Relaxed structures from a DFT study of these cases:
- bulk polar (Pca21) Hf0.5Zr0.5O2; ordered alloy, stress-free
- bulk NiAs-type MoN; stress-free
- a shorted capacitor of polar (Pca21) Hf0.5Zr0.5O2 (111) between Mo-ended MoN(0001) electrodes; 6 cation planes thick, ordered alloy, NiAs-type MoN strained to fit the film, abrupt single-domain model

They can include metastable forms, forms that only their symmetry keeps from distorting, and reference structures, such as a clean host or a free molecule. Many lattices were held, and may come from another functional. Learned potentials proposed many of the starting structures, and made any amorphous part.

A periodic stack of film and electrode (12 Hf, 35 Mo, 28 N, 48 O and 12 Zr atoms), relaxed in r2SCAN+rVV10 with its third lattice vector free:
135
Lattice="-3.4862 6.227 0 -7.2698 0 0 0.3964 2.3311 32.044" pbc="T T T"
Hf -8.965 3.171 0.202
O -3.615 1.96 0.589
O -9.026 5.559 0.915
O -6.906 2.755 0.993
O -0.666 0.357 1.751
O -4.625 3.758 1.995
O -6.803 6.219 2.135
O -1.876 3.235 2.276
Hf -3.57 2.039 2.789
O -5.475 1.169 2.91
Zr -7.292 2.07 2.923
Zr -8.671 5.298 2.998
Hf -5.175 5.341 3.122
O -6.968 4.096 3.539
O -1.768 1.234 3.857
O -3.216 5.107 3.93
O -4.098 2.538 4.695
O -8.089 5.83 5.01
O -6.843 2.126 5.136
O -5.362 5.333 5.255
O -1.702 3.293 5.769
Hf -7.026 4.147 5.764
Zr -3.504 4.224 5.866
Zr -1.414 1.17 5.956
Hf -5.166 1.253 6.05
O -3.176 6.235 6.502
O -5.224 3.344 6.809
O -3.225 1.007 6.884
O -7.573 4.629 7.665
O -0.837 1.725 7.968
O -3.047 4.246 8.074
O -5.363 1.224 8.188
O -5.184 5.415 8.699
Hf -3.241 6.27 8.712
Zr -6.989 6.344 8.815
Zr -4.902 3.291 8.905
Hf -8.653 3.371 9.009
O -3.188 2.127 9.46
O -6.705 3.111 9.842
O -8.711 5.472 9.763
O -3.798 6.751 10.623
O -4.319 3.857 10.908
O -6.518 6.356 11.017
O -1.573 3.34 11.136
O -5.185 1.307 11.679
Hf -3.242 2.161 11.665
Zr -7.008 2.227 11.769
Zr -8.37 5.411 11.849
Hf -4.85 5.486 11.971
O -6.664 4.228 12.432
O -1.481 1.393 12.745
O -2.88 5.223 12.778
O -3.838 2.699 13.55
O -7.671 6.017 13.833
O -6.576 2.246 13.98
O -5.027 5.459 14.099
Hf -6.712 4.311 14.643
Zr -3.264 4.302 14.761
Hf -4.893 1.334 14.851
Zr -1.001 1.256 14.854
O -1.331 3.569 14.948
O -2.788 6.267 15.229
O -5.081 3.458 15.814
O -2.983 1.654 15.89
Mo -8.209 4.092 17.384
Mo -2.928 5.956 17.367
Mo -6.107 2.383 17.507
Mo -3.512 3.202 17.547
Mo -5.564 4.941 17.491
Mo -7.507 6.781 17.504
Mo -1.548 1.426 17.579
N -3.962 4.753 18.849
N -8.669 5.603 18.796
N -1.968 2.972 18.923
N -6.656 3.849 18.884
N -6.021 6.445 18.942
N -3.399 7.397 18.852
N -4.578 2.033 18.951
Mo -6.156 2.324 20.403
Mo -3.502 3.264 20.42
Mo -8.16 4.137 20.38
Mo -5.546 4.997 20.419
Mo -2.943 5.867 20.378
Mo -7.621 6.73 20.408
Mo -4.942 7.65 20.428
N -3.043 1.722 21.815
N -0.421 2.623 21.84
N -5.071 3.492 21.855
N -2.444 4.397 21.872
N -7.096 5.276 21.87
N -4.484 6.158 21.855
N -9.154 7.065 21.852
Mo -6.139 2.343 23.326
Mo -3.534 3.205 23.331
Mo -8.171 4.087 23.327
Mo -5.559 4.981 23.332
Mo -2.942 5.902 23.328
Mo -7.575 6.798 23.324
Mo -4.961 7.681 23.334
N -4.595 2.053 24.827
N -1.959 2.929 24.793
N -6.623 3.833 24.842
N -3.996 4.712 24.822
N -8.654 5.61 24.794
N -6.042 6.515 24.782
N -3.441 7.375 24.795
Mo -6.182 2.289 26.225
Mo -3.478 3.209 26.243
Mo -5.552 5.059 26.229
Mo -0.925 4.125 26.263
Mo -2.929 5.891 26.269
Mo -7.598 6.775 26.252
Mo -4.99 7.668 26.276
N -5.066 3.509 27.626
N -0.468 2.597 27.801
N -2.452 4.424 27.84
N -7.134 5.254 27.78
N -4.476 6.203 27.824
N -9.122 7.03 27.789
N -6.513 7.935 27.817
Mo -6.081 2.385 29.046
Mo -3.596 3.266 29.149
Mo -5.535 4.937 29.102
Mo -0.926 4.074 29.227
Mo -7.554 6.741 29.183
Mo -2.932 5.971 29.262
Mo -4.991 7.672 29.277
O -5.192 3.452 30.836
O -7.387 6.697 31.199
O -0.745 3.868 31.306
O -2.906 6.458 31.405
O -5.028 7.62 31.57
Zr -6.857 8.539 31.927
Hf -3.114 8.492 31.918
Zr -4.801 5.516 31.983
